Relaxed structures from a DFT study of these cases:
- the reaction Ni(PEt3)* + PEt3(g) → Ni(PEt3)2* at a top Ni atom (originally bonded to 5 Cl) on NiCl2(10-14)
- the reaction Ni(PEt3)2* + 2 Cl* → Ni vacancy + NiCl2(PEt3)2(g) at a top Ni atom (originally bonded to 5 Cl) on NiCl2(10-14)
- the reaction Ni* + 2 Cl* → Ni vacancy + NiCl2(g) at a top Ni atom (originally bonded to 5 Cl) on NiCl2(10-14)
- the reaction Ni* + 2 Cl* + 2 PEt3(g) → Ni vacancy + NiCl2(PEt3)2(g) at a top Ni atom (originally bonded to 5 Cl) on NiCl2(10-14)
- the etch reaction NiCl2(s) + 2 PEt3(g) → NiCl2(PEt3)2(g) of bulk NiCl2 (R-3m)
- a top Ni atom (originally bonded to 5 Cl) carrying 1 PEt3 on NiCl2(10-14)
- a top Ni atom (originally bonded to 5 Cl) carrying 2 PEt3 on NiCl2(10-14)

They can include metastable forms and reference structures, such as a clean host or a free molecule. Learned potentials proposed many of the starting structures, and made any amorphous part.

A slab (C12Cl48H30Ni24P2, net moment 48 μB), relaxed in r2SCAN+rVV10 with the first 18 atoms held:
116
Lattice="12.4831 0 0 -4.6805 11.5724 0 0 0 27.5" pbc="T T F"
Cl 9.55 1.821 6
Cl 6.689 3.749 6
Cl 3.828 5.678 6
Cl 0.968 7.607 6
Cl -1.893 9.536 6
Cl 7.73 11.464 6
Cl 4.924 1.132 6.312
Cl 2.064 3.06 6.312
Cl -0.797 4.989 6.312
Cl 8.825 6.918 6.312
Cl 5.965 8.847 6.312
Cl 3.104 10.775 6.312
Ni 7.295 1.563 6.384
Ni 4.435 3.492 6.384
Ni 1.574 5.42 6.384
Ni -1.287 7.349 6.384
Ni 8.336 9.278 6.384
Ni 5.475 11.207 6.384
Ni 4.871 1.05 8.703
Cl 7.226 1.46 8.702
Ni 2 2.977 8.714
Cl 4.371 3.387 8.699
Ni -0.86 4.903 8.732
Cl 1.509 5.323 8.699
Ni 8.768 6.824 8.729
Cl -1.358 7.254 8.7
Ni 5.912 8.76 8.718
Cl 8.259 9.173 8.701
Cl 0.703 10.28 8.746
Ni 3.057 10.699 8.711
Cl 5.408 11.098 8.703
Cl 2.521 0.634 8.75
Cl -0.336 2.58 8.764
Cl 9.272 4.514 8.781
Cl 6.407 6.424 8.792
Cl 3.558 8.357 8.769
Ni 2.478 0.596 11.127
Cl 4.836 0.976 11.094
Cl 1.995 2.908 11.081
Cl -0.871 4.879 11.111
Cl 8.716 6.791 11.109
Ni 3.524 8.31 11.141
Cl 5.863 8.713 11.124
Ni 0.655 10.225 11.109
Cl 3.006 10.63 11.112
Cl 0.133 0.157 11.223
Cl 9.77 2.146 11.191
Ni -0.425 2.529 11.178
Ni 9.257 4.407 11.207
Cl 4.023 5.972 11.243
Ni 6.395 6.383 11.183
Cl 1.166 7.878 11.204
Cl -1.706 9.809 11.191
Cl 6.848 4.04 11.348
Ni 0.148 0.204 13.53
Cl -0.204 2.495 13.517
Cl 9.178 4.537 13.536
Ni 1.111 7.822 13.512
Ni -1.748 9.76 13.502
Cl 0.613 10.181 13.52
Cl 2.527 0.536 13.569
Ni 4 5.907 13.552
Cl 6.331 6.417 13.638
Cl 3.477 8.271 13.589
Ni 6.938 4.113 13.695
Cl 4.647 3.761 14.047
Cl 1.741 5.661 14.014
Cl -1.128 7.581 13.993
Cl 8.509 9.559 14.026
Cl 5.725 11.446 14.167
H 2.772 10.476 15.103
H -1.217 4.368 15.203
Cl 7.467 2.457 15.41
Ni 9.475 1.374 15.598
H 0.349 1.416 15.745
H 5.044 9.317 15.975
C 2.503 10.637 16.15
H 1.804 11.476 16.143
H 1.456 3.573 16.168
H 9.948 6.134 16.215
H 0.931 9.166 16.227
C -1.35 4.344 16.284
H 8.981 4.676 16.38
H 2.516 8.51 16.628
C 0.236 1.871 16.729
H -0.442 4.757 16.734
C 9.907 5.156 16.697
C 1.871 9.382 16.742
H 7.02 10.647 16.748
P 11.023 2.586 16.792
P 4.037 11.226 16.941
H 2.331 2.294 16.996
C 1.387 2.841 16.972
C 5.081 9.72 16.991
H 7.081 8.993 17.33
C 6.53 9.931 17.408
H 0.244 1.051 17.45
H 4.586 8.999 17.648
H 9.863 5.31 17.777
H 1.636 9.499 17.802
H 1.281 3.376 17.92
H 7.428 1.959 18.335
H 6.215 0.695 18.385
H 6.613 10.281 18.439
C 10.704 2.767 18.609
H 9.619 2.773 18.741
C 3.563 11.541 18.686
C 7.153 1.027 18.831
H -1.433 3.765 18.89
H 3.242 10.588 19.119
H 9.144 0.268 19.226
H 11.176 0.711 19.184
C 11.357 1.732 19.519
H -0.045 1.87 19.562
H 6.965 1.239 19.885
H 10.97 1.823 20.536

A slab (C12Cl48H30Ni24P2, net moment 48 μB), relaxed in r2SCAN+rVV10 with the first 18 atoms held:
116
Lattice="12.4831 0 0 -4.6805 11.5724 0 0 0 27.5" pbc="T T F"
Cl 9.55 1.821 6
Cl 6.689 3.749 6
Cl 3.828 5.678 6
Cl 0.968 7.607 6
Cl -1.893 9.536 6
Cl 7.73 11.464 6
Cl 4.924 1.132 6.312
Cl 2.064 3.06 6.312
Cl -0.797 4.989 6.312
Cl 8.825 6.918 6.312
Cl 5.965 8.847 6.312
Cl 3.104 10.775 6.312
Ni 7.295 1.563 6.384
Ni 4.435 3.492 6.384
Ni 1.574 5.42 6.384
Ni -1.287 7.349 6.384
Ni 8.336 9.278 6.384
Ni 5.475 11.207 6.384
Cl 2.512 0.635 8.749
Ni 4.866 1.049 8.704
Cl 7.223 1.457 8.702
Ni 1.998 2.975 8.715
Cl 4.371 3.384 8.699
Ni -0.864 4.9 8.732
Cl 1.509 5.318 8.699
Ni 8.766 6.823 8.73
Cl -1.358 7.25 8.7
Ni 5.909 8.761 8.719
Cl 8.257 9.172 8.701
Cl 0.696 10.281 8.735
Ni 3.053 10.698 8.71
Cl 5.406 11.1 8.703
Cl -0.34 2.58 8.761
Cl 9.267 4.514 8.785
Cl 6.403 6.424 8.799
Cl 3.555 8.358 8.764
Ni 2.468 0.595 11.128
Cl 4.828 0.97 11.094
Cl 1.993 2.906 11.081
Cl -0.872 4.877 11.111
Cl 8.714 6.791 11.111
Ni 3.519 8.31 11.141
Cl 5.855 8.716 11.124
Ni 0.645 10.217 11.096
Cl 2.996 10.628 11.107
Cl 0.121 0.159 11.238
Cl 9.771 2.148 11.19
Ni -0.425 2.529 11.178
Ni 9.254 4.407 11.211
Cl 4.02 5.974 11.25
Ni 6.392 6.385 11.189
Cl 1.165 7.871 11.182
Cl -1.719 9.81 11.176
Cl 6.844 4.041 11.366
Cl -0.183 2.502 13.517
Cl 9.178 4.525 13.541
Ni 1.099 7.807 13.489
Ni -1.772 9.75 13.484
Cl 0.6 10.156 13.501
Ni 0.129 0.22 13.553
Cl 2.521 0.525 13.574
Ni 3.993 5.917 13.559
Cl 6.328 6.431 13.644
Cl 3.458 8.278 13.595
Ni 6.938 4.134 13.718
Cl -1.151 7.562 13.921
Cl 1.731 5.654 14.01
Cl 8.476 9.57 14.019
Cl 4.649 3.77 14.066
Cl 5.691 11.538 14.257
H -1.172 4.356 15.116
H 2.562 10.78 15.17
Cl 7.484 2.614 15.581
Ni 9.447 1.453 15.726
H 0.287 1.295 15.783
H 1.538 3.419 15.981
H 4.976 9.401 15.965
H -2.34 6.22 16.117
C -1.229 4.384 16.203
C 2.43 10.644 16.246
H 0.29 10.783 16.18
H 9.131 4.822 16.446
H 2.424 9.561 16.42
H 5.753 0.756 16.485
H -0.271 4.768 16.568
C 0.252 1.841 16.726
C 10.1 5.276 16.66
C 1.116 11.262 16.707
C 1.47 2.749 16.839
P 11.089 2.662 16.808
H 6.96 10.668 16.773
H 2.38 2.146 16.854
C 5.013 9.76 16.997
P 3.968 11.268 17.033
H 7.004 9.013 17.356
C 6.459 9.956 17.429
H 0.24 1.085 17.515
H 4.507 9.015 17.621
H 10.152 5.494 17.729
H 1.451 3.353 17.75
H 0.951 11.115 17.776
H 6.539 10.309 18.459
C 10.893 2.983 18.614
H 6.708 1.424 18.65
H 9.877 3.356 18.749
C 3.521 11.421 18.812
H -0.925 3.819 18.857
H 8.32 2.002 19.008
H 2.82 10.606 19.023
H 10.701 0.89 19.167
C 7.615 1.197 19.209
H 4.422 11.206 19.391
C 11.172 1.802 19.532
H -0.241 1.606 19.615
H 7.374 1.214 20.274
H 10.792 1.995 20.537

A slab (C12Cl48H30Ni24P2, net moment 48 μB), relaxed in r2SCAN+rVV10 with the first 18 atoms held:
116
Lattice="12.4831 0 0 -4.6805 11.5724 0 0 0 27.5" pbc="T T F"
Cl 9.55 1.821 6
Cl 6.689 3.749 6
Cl 3.828 5.678 6
Cl 0.968 7.607 6
Cl -1.893 9.536 6
Cl 7.73 11.464 6
Cl 4.924 1.132 6.312
Cl 2.064 3.06 6.312
Cl -0.797 4.989 6.312
Cl 8.825 6.918 6.312
Cl 5.965 8.847 6.312
Cl 3.104 10.775 6.312
Ni 7.295 1.563 6.384
Ni 4.435 3.492 6.384
Ni 1.574 5.42 6.384
Ni -1.287 7.349 6.384
Ni 8.336 9.278 6.384
Ni 5.475 11.207 6.384
Ni 4.865 1.05 8.718
Cl 7.221 1.459 8.702
Ni 1.998 2.972 8.73
Cl 4.367 3.381 8.701
Ni -0.856 4.894 8.732
Cl 1.509 5.316 8.7
Ni 8.77 6.825 8.715
Cl -1.356 7.25 8.699
Cl 3.548 8.359 8.74
Ni 5.909 8.763 8.705
Cl 8.261 9.177 8.7
Ni 3.051 10.701 8.709
Cl 5.406 11.1 8.703
Cl 2.513 0.634 8.793
Cl -0.331 2.57 8.783
Cl 9.28 4.509 8.76
Cl 6.406 6.426 8.756
Cl 0.692 10.289 8.761
Cl 4.843 0.984 11.123
Cl 1.988 2.913 11.112
Cl -0.878 4.875 11.112
Ni 6.384 6.368 11.134
Cl 8.707 6.787 11.084
Ni 3.507 8.293 11.101
Cl 5.851 8.698 11.098
Ni 0.659 10.236 11.134
Cl 3.003 10.624 11.104
Ni 2.484 0.609 11.183
Cl 9.77 2.141 11.184
Ni -0.425 2.518 11.209
Cl 6.856 4.027 11.235
Ni 9.26 4.402 11.171
Cl 4.011 5.948 11.19
Cl 1.138 7.885 11.179
Cl -1.695 9.83 11.234
Cl 0.145 0.153 11.356
Cl -0.289 2.497 13.543
Cl 9.137 4.589 13.513
Ni 3.982 5.884 13.499
Ni 1.096 7.806 13.487
Cl 3.457 8.25 13.504
Ni -1.747 9.772 13.541
Cl 2.548 0.559 13.642
Ni 6.906 4.037 13.55
Cl 6.303 6.385 13.582
Cl 0.64 10.162 13.582
Ni 0.195 0.273 13.712
Cl 4.642 3.73 14.009
Cl 1.729 5.642 13.97
Cl -1.145 7.573 13.97
Cl 8.502 9.579 14.037
Cl 7.521 1.845 14.214
H -1.245 4.662 15.131
H 2.792 10.318 15.446
Cl 11.119 0.231 15.592
Ni 9.288 1.612 15.629
H 8.653 5.426 15.829
H 5.08 9.442 15.935
H 5.575 1.677 16.021
H -0.312 3.616 16.159
C -1.089 4.385 16.174
H 3.88 8.187 16.224
H 0.586 11.54 16.246
H 6.85 3.689 16.383
C 3.102 10.174 16.485
H 0.272 5.985 16.576
C 4.239 9.158 16.566
P 9.854 3.565 16.73
C 5.397 0.914 16.774
C 8.606 4.913 16.791
H -1.395 6.4 16.942
H 6.492 5.293 17.021
C -0.659 5.597 16.994
H 2.219 9.81 17.023
C 7.185 4.452 17.09
P 8.16 0.269 17.17
H 4.458 1.146 17.279
H 8.946 5.625 17.548
H 4.607 9.03 17.585
C 6.526 0.833 17.798
H -0.479 5.354 18.043
H 7.098 4.034 18.096
H 11.421 1.515 18.178
H 6.683 1.803 18.28
H 5.348 11.012 18.376
H -0.163 2.985 18.516
C 10.172 3.27 18.516
H 6.255 0.126 18.588
C 4.405 11.45 18.712
C 11.418 2.428 18.775
H 9.275 2.804 18.933
H 10.26 4.247 19
H 9.349 0.82 19.19
H 3.29 9.644 19.247
C 3.698 10.541 19.715
H 11.49 2.15 19.828
H 2.879 11.056 20.216
H 4.401 10.219 20.486

A slab (C12Cl48H30Ni24P2, net moment 46 μB), relaxed in r2SCAN+rVV10 with the first 18 atoms held:
116
Lattice="12.4831 0 0 -4.6805 11.5724 0 0 0 27.5" pbc="T T F"
Cl 9.55 1.821 6
Cl 6.689 3.749 6
Cl 3.828 5.678 6
Cl 0.968 7.607 6
Cl -1.893 9.536 6
Cl 7.73 11.464 6
Cl 4.924 1.132 6.312
Cl 2.064 3.06 6.312
Cl -0.797 4.989 6.312
Cl 8.825 6.918 6.312
Cl 5.965 8.847 6.312
Cl 3.104 10.775 6.312
Ni 7.295 1.563 6.384
Ni 4.435 3.492 6.384
Ni 1.574 5.42 6.384
Ni -1.287 7.349 6.384
Ni 8.336 9.278 6.384
Ni 5.475 11.207 6.384
Ni 4.861 1.048 8.715
Cl 7.219 1.455 8.7
Ni 2 2.972 8.742
Cl 4.369 3.384 8.701
Cl 1.505 5.316 8.705
Cl 6.413 6.428 8.739
Ni 8.776 6.82 8.725
Cl -1.358 7.243 8.703
Cl 3.544 8.352 8.727
Ni 5.907 8.764 8.689
Cl 8.262 9.172 8.703
Cl 0.683 10.285 8.737
Ni 3.039 10.693 8.691
Cl 5.399 11.098 8.701
Cl 2.518 0.641 8.788
Cl -0.325 2.575 8.805
Cl 9.278 4.51 8.787
Ni -0.858 4.889 8.751
Cl 4.853 0.971 11.116
Cl 2.006 2.917 11.126
Cl -0.894 4.864 11.146
Ni 6.379 6.401 11.105
Cl 8.707 6.768 11.118
Cl 1.142 7.87 11.146
Ni 3.495 8.288 11.09
Cl 5.843 8.706 11.069
Ni 0.636 10.213 11.113
Cl 2.971 10.607 11.077
Ni 2.494 0.604 11.191
Cl 9.766 2.132 11.166
Cl 6.828 4.058 11.224
Ni 9.253 4.385 11.219
Cl 4.019 5.959 11.173
Cl -1.694 9.817 11.197
Cl 0.18 0.174 11.341
Ni -0.411 2.513 11.252
H 5.152 11.15 12.408
Ni 6.839 4.289 13.511
Ni 3.963 5.906 13.481
Ni 1.071 7.76 13.451
Cl 3.435 8.226 13.537
Ni -1.741 9.716 13.507
C 5.385 11.204 13.468
Cl 2.595 0.508 13.635
H 10.782 0.462 13.559
Cl -0.268 2.498 13.589
Cl 9.035 4.333 13.607
Cl 6.283 6.513 13.568
Cl 0.636 10.116 13.57
Ni 0.247 0.238 13.773
Cl 1.724 5.583 13.828
H 5.824 10.254 13.771
Cl -1.159 7.506 13.891
Cl 8.51 9.495 13.904
H 8.501 1.01 13.998
Cl 4.709 3.761 14.017
H 3.347 10.886 14.109
C 8.849 0.013 14.288
H 1.725 2.431 15.569
H -0.15 4.591 15.554
H 5.688 9.589 15.812
P 9.153 0.065 16.091
Cl 12.302 0.27 16.112
H 2.237 4.008 16.14
H 2.177 11.021 16.21
H 7.077 1.194 16.286
C 2.142 2.96 16.424
H -1.606 5.022 16.419
H 4.042 9.297 16.363
C 4.932 9.913 16.531
Ni 10.648 1.62 16.618
H 3.146 2.57 16.601
C -0.547 4.786 16.553
H 0.126 6.828 16.597
C 7.432 0.246 16.695
Cl 9.036 2.994 16.991
C 0.198 5.936 17.223
P -0.499 3.192 17.439
H 1.258 5.711 17.361
C 1.28 2.795 17.67
C 5.474 9.736 17.947
H 1.321 1.763 18.025
H 5.697 8.683 18.131
H 6.397 10.301 18.077
C 7.236 0.218 18.206
H -0.228 6.184 18.197
H 6.207 0.484 18.453
H 1.649 3.43 18.482
H 2.744 10.799 18.618
H 7.893 0.934 18.7
H 4.767 10.066 18.707
H 10.494 4.074 19.085
C -1.034 3.552 19.156
H 10.548 1.624 19.545
H -0.306 4.233 19.607
H -0.244 1.721 20.04
C 11.302 2.279 19.986
H 10.996 2.515 21.006

A slab (C12Cl48H30Ni24P2, net moment 46 μB), relaxed in r2SCAN+rVV10 with the first 18 atoms held:
116
Lattice="12.4831 0 0 -4.6805 11.5724 0 0 0 27.5" pbc="T T F"
Cl 9.55 1.821 6
Cl 6.689 3.749 6
Cl 3.828 5.678 6
Cl 0.968 7.607 6
Cl -1.893 9.536 6
Cl 7.73 11.464 6
Cl 4.924 1.132 6.312
Cl 2.064 3.06 6.312
Cl -0.797 4.989 6.312
Cl 8.825 6.918 6.312
Cl 5.965 8.847 6.312
Cl 3.104 10.775 6.312
Ni 7.295 1.563 6.384
Ni 4.435 3.492 6.384
Ni 1.574 5.42 6.384
Ni -1.287 7.349 6.384
Ni 8.336 9.278 6.384
Ni 5.475 11.207 6.384
Ni 4.864 1.048 8.706
Cl 7.219 1.461 8.696
Ni 1.989 2.968 8.737
Cl 4.359 3.384 8.7
Cl 1.495 5.31 8.706
Ni 8.773 6.816 8.729
Cl -1.36 7.233 8.706
Cl 3.557 8.356 8.727
Ni 5.912 8.773 8.699
Cl 8.264 9.168 8.704
Cl 0.698 10.285 8.731
Ni 3.052 10.699 8.694
Cl 5.408 11.104 8.698
Cl 2.515 0.638 8.773
Cl -0.336 2.565 8.785
Cl 9.268 4.504 8.778
Ni -0.868 4.878 8.75
Cl 6.409 6.436 8.752
Cl 4.856 0.976 11.098
Cl 9.73 2.096 11.13
Cl 1.972 2.9 11.125
Ni 6.373 6.412 11.114
Cl 8.705 6.745 11.127
Cl 1.155 7.872 11.14
Ni 3.504 8.3 11.092
Cl 5.845 8.726 11.094
Ni 0.661 10.22 11.104
Cl 3.002 10.615 11.076
Ni 2.49 0.592 11.162
Ni -0.451 2.465 11.226
Cl 6.802 4.054 11.209
Ni 9.227 4.35 11.205
Cl -0.918 4.824 11.152
Cl 4.012 5.968 11.181
Cl -1.671 9.813 11.16
Cl 0.158 0.143 11.319
Ni 1.079 7.776 13.446
H 8.074 0.649 13.46
Ni 6.785 4.26 13.489
Ni 3.944 5.922 13.49
Cl 3.429 8.251 13.533
Ni -1.716 9.717 13.464
Cl 2.632 0.519 13.586
Cl -0.393 2.377 13.565
Cl 8.982 4.287 13.613
Cl 6.271 6.498 13.576
Cl 0.651 10.128 13.55
Ni 0.335 0.224 13.741
H 4.841 11.253 13.66
Cl 8.524 9.479 13.81
Cl 1.711 5.596 13.86
Cl -1.15 7.514 13.863
Cl 4.656 3.759 14.012
C 8.882 0.417 14.157
H 9.465 1.328 14.303
H -1.083 4.466 15.231
H 6.216 9.72 15.177
H 3.049 10.562 15.316
C 3.644 11.465 15.475
H 1.422 3.137 15.617
H 4.838 8.87 15.842
H 7.681 0.642 15.943
Cl 0.181 0.257 16.077
C 5.677 9.519 16.105
H -2.426 6.317 16.213
C -0.974 4.743 16.282
H -0.138 5.449 16.326
C 1.391 3.176 16.71
H 9.376 4.758 16.691
H 7.055 7.953 16.652
P 4.96 11.1 16.689
H 3.266 4.222 16.834
C 10.238 5.411 16.795
Ni 10.951 1.325 16.871
H 1.879 5.295 16.948
H 1.777 2.213 17.051
C 6.597 8.832 17.109
P -0.391 3.235 17.155
C 2.257 4.315 17.241
H 2.342 9.649 17.315
H 7.401 9.493 17.429
Cl 9.255 2.298 17.757
H -2.16 5.696 17.846
H 3.619 8.527 17.79
H 6.049 8.502 17.994
C 3.105 9.448 18.069
C 4.07 10.622 18.219
H 2.335 4.291 18.329
H 3.549 11.521 18.551
C -0.396 3.679 18.929
H 2.591 9.263 19.014
H 4.829 10.409 18.977
H 0.144 4.623 19.054
H -1.438 3.855 19.2
H 1.236 2.361 19.531
H -0.371 1.648 19.675
C 0.198 2.573 19.795
H 0.172 2.85 20.85

A slab (C12Cl48H30Ni24P2, net moment 46 μB), relaxed in r2SCAN+rVV10 with the first 18 atoms held:
116
Lattice="12.4831 0 0 -4.6805 11.5724 0 0 0 27.5" pbc="T T F"
Cl 9.55 1.821 6
Cl 6.689 3.749 6
Cl 3.828 5.678 6
Cl 0.968 7.607 6
Cl -1.893 9.536 6
Cl 7.73 11.464 6
Cl 4.924 1.132 6.312
Cl 2.064 3.06 6.312
Cl -0.797 4.989 6.312
Cl 8.825 6.918 6.312
Cl 5.965 8.847 6.312
Cl 3.104 10.775 6.312
Ni 7.295 1.563 6.384
Ni 4.435 3.492 6.384
Ni 1.574 5.42 6.384
Ni -1.287 7.349 6.384
Ni 8.336 9.278 6.384
Ni 5.475 11.207 6.384
Ni 4.859 1.05 8.707
Cl 7.218 1.462 8.697
Ni 1.986 2.967 8.748
Cl 4.356 3.383 8.704
Cl 1.499 5.307 8.708
Cl 6.417 6.438 8.745
Ni 8.781 6.819 8.727
Cl -1.353 7.233 8.706
Cl 3.558 8.358 8.711
Ni 5.915 8.776 8.692
Cl 8.269 9.172 8.703
Cl 0.689 10.288 8.725
Ni 3.049 10.7 8.686
Cl 5.408 11.108 8.696
Cl 2.506 0.64 8.787
Cl -0.335 2.564 8.81
Cl 9.277 4.505 8.788
Ni -0.861 4.876 8.758
Cl 4.851 0.974 11.101
Cl 1.967 2.896 11.148
Ni 6.387 6.42 11.105
Cl 8.718 6.762 11.12
Cl 1.153 7.876 11.121
Ni 3.506 8.302 11.072
Cl 5.849 8.735 11.081
Ni 0.653 10.219 11.094
Cl 2.996 10.615 11.058
Ni 2.483 0.59 11.178
Cl 9.736 2.106 11.159
Cl 6.826 4.064 11.219
Ni 9.244 4.366 11.219
Cl -0.902 4.829 11.163
Cl 4.029 5.974 11.164
Cl -1.684 9.811 11.168
Ni -0.45 2.467 11.272
Cl 0.152 0.142 11.374
Ni 1.086 7.779 13.425
H 7.813 0.569 13.451
Ni 6.833 4.291 13.5
Ni 3.972 5.944 13.47
Cl 3.442 8.272 13.497
Ni -1.725 9.704 13.473
Cl 0.643 10.121 13.54
Cl 2.635 0.506 13.604
Cl -0.412 2.362 13.632
Cl 9.027 4.337 13.623
Cl 6.294 6.525 13.559
H 4.635 11.257 13.644
Ni 0.336 0.217 13.805
Cl 1.737 5.61 13.819
Cl -1.146 7.502 13.853
Cl 8.518 9.482 13.874
Cl 4.7 3.786 13.994
C 8.654 0.409 14.129
H 9.196 1.351 14.223
H 5.716 9.619 15.137
H 2.924 10.553 15.399
H -0.139 4.516 15.517
C 3.479 11.492 15.486
H 1.867 2.504 15.563
H 7.493 0.66 15.931
H 2.313 4.118 16.09
Cl 0.188 0.246 16.171
C 5.57 9.618 16.222
H 5.252 7.49 16.287
H 3.749 8.407 16.268
C 2.276 3.073 16.397
H -1.617 4.851 16.385
C -0.542 4.707 16.515
H -0.023 6.794 16.486
H 3.301 2.737 16.559
H 6.575 9.583 16.648
Ni 10.933 1.422 16.734
C 4.767 8.396 16.658
P 4.865 11.259 16.65
Cl 9.182 2.626 17.101
C 0.113 5.933 17.144
H 1.186 5.793 17.29
P -0.355 3.15 17.448
C 1.45 2.897 17.665
H 4.714 8.317 17.745
H 2.622 9.503 17.938
H 2.002 11.152 17.894
H 1.571 1.886 18.06
H -0.332 6.183 18.108
C 4.128 11.048 18.327
H 1.787 3.589 18.445
C 2.708 10.488 18.393
H 8.831 0.466 18.782
H 4.827 10.421 18.89
H 10.588 3.959 19.085
C -0.889 3.542 19.158
H 2.394 10.401 19.436
H -0.227 4.32 19.55
H 10.924 1.551 19.684
H 0.114 1.875 20.143
C -0.882 2.317 20.068
H 11.278 2.582 21.076

A slab (C12Cl48H30Ni24P2, net moment 46 μB), relaxed in r2SCAN+rVV10 with the first 18 atoms held:
116
Lattice="12.4831 0 0 -4.6805 11.5724 0 0 0 27.5" pbc="T T F"
Cl 9.55 1.821 6
Cl 6.689 3.749 6
Cl 3.828 5.678 6
Cl 0.968 7.607 6
Cl -1.893 9.536 6
Cl 7.73 11.464 6
Cl 4.924 1.132 6.312
Cl 2.064 3.06 6.312
Cl -0.797 4.989 6.312
Cl 8.825 6.918 6.312
Cl 5.965 8.847 6.312
Cl 3.104 10.775 6.312
Ni 7.295 1.563 6.384
Ni 4.435 3.492 6.384
Ni 1.574 5.42 6.384
Ni -1.287 7.349 6.384
Ni 8.336 9.278 6.384
Ni 5.475 11.207 6.384
Ni 4.864 1.048 8.709
Cl 7.22 1.46 8.7
Ni 1.987 2.966 8.741
Cl 4.359 3.381 8.702
Ni -0.864 4.878 8.749
Cl 1.498 5.306 8.705
Cl 6.413 6.436 8.748
Ni 8.775 6.819 8.727
Cl -1.36 7.235 8.704
Cl 3.559 8.361 8.724
Ni 5.913 8.772 8.701
Cl 8.264 9.171 8.703
Cl 0.702 10.289 8.733
Ni 3.055 10.702 8.7
Cl 5.41 11.103 8.7
Cl 2.515 0.638 8.78
Cl -0.34 2.562 8.796
Cl 9.271 4.506 8.782
Cl 4.857 0.972 11.104
Cl 1.968 2.896 11.133
Cl -0.906 4.836 11.145
Ni 6.38 6.402 11.115
Cl 8.706 6.767 11.116
Cl 1.152 7.864 11.106
Ni 3.502 8.284 11.083
Cl 5.842 8.715 11.099
Ni 0.658 10.212 11.099
Cl 3.006 10.61 11.097
Ni 2.488 0.592 11.17
Cl 9.72 2.11 11.164
Ni -0.457 2.474 11.242
Cl 6.824 4.05 11.219
Ni 9.24 4.378 11.212
Cl 4.024 5.949 11.151
Cl -1.682 9.812 11.158
Cl 0.155 0.147 11.341
H 7.254 1.47 13.383
Ni 1.058 7.721 13.405
Ni 6.839 4.226 13.512
Ni 3.956 5.862 13.458
Cl 3.406 8.18 13.516
Ni -1.726 9.7 13.462
Cl 0.639 10.088 13.529
Cl 2.638 0.516 13.597
Cl -0.431 2.385 13.585
Cl 9.044 4.42 13.594
Cl 6.269 6.464 13.571
Ni 0.338 0.24 13.76
H 9.457 0.541 13.784
Cl 1.709 5.528 13.757
Cl -1.171 7.486 13.831
Cl 8.52 9.494 13.849
Cl 4.693 3.716 14.001
H 3.596 10.847 14.096
C 7.532 1.279 14.427
C 8.649 0.237 14.458
H 6.637 0.935 14.948
H 7.866 2.209 14.895
H 6.179 9.834 15.246
H 1.509 3.114 15.572
H -0.163 5.096 15.559
H 4.594 9.199 15.632
H -1.825 4.704 15.933
H 1.999 10.244 15.945
C 5.394 9.839 16.006
Cl 0.085 0.301 16.077
P 4.728 11.539 16.113
C -0.851 4.889 16.382
Ni 10.873 1.572 16.588
C 1.479 3.184 16.663
H 3.356 4.236 16.783
H 1.958 5.305 16.791
H -1.271 6.955 16.783
H 1.859 2.232 17.037
C 2.377 10.199 16.968
P -0.297 3.291 17.102
H 2.866 9.232 17.1
C 2.335 4.348 17.154
H 6.387 8.332 17.19
H 7.47 0.743 17.254
Cl 9.247 2.797 17.281
C -0.936 6.076 17.336
C 5.932 9.313 17.332
C 3.318 11.362 17.27
H 1.516 10.228 17.638
H 6.694 9.976 17.742
H 0.025 6.315 17.795
H -1.656 5.891 18.134
H 5.137 9.209 18.073
H 2.382 4.388 18.244
H 3.744 11.279 18.274
C -0.309 3.471 18.924
H -1.346 3.666 19.203
H 0.279 4.349 19.206
H -0.39 1.345 19.344
H 1.245 2.003 19.357
C 0.207 2.216 19.621
H 0.157 2.331 20.705
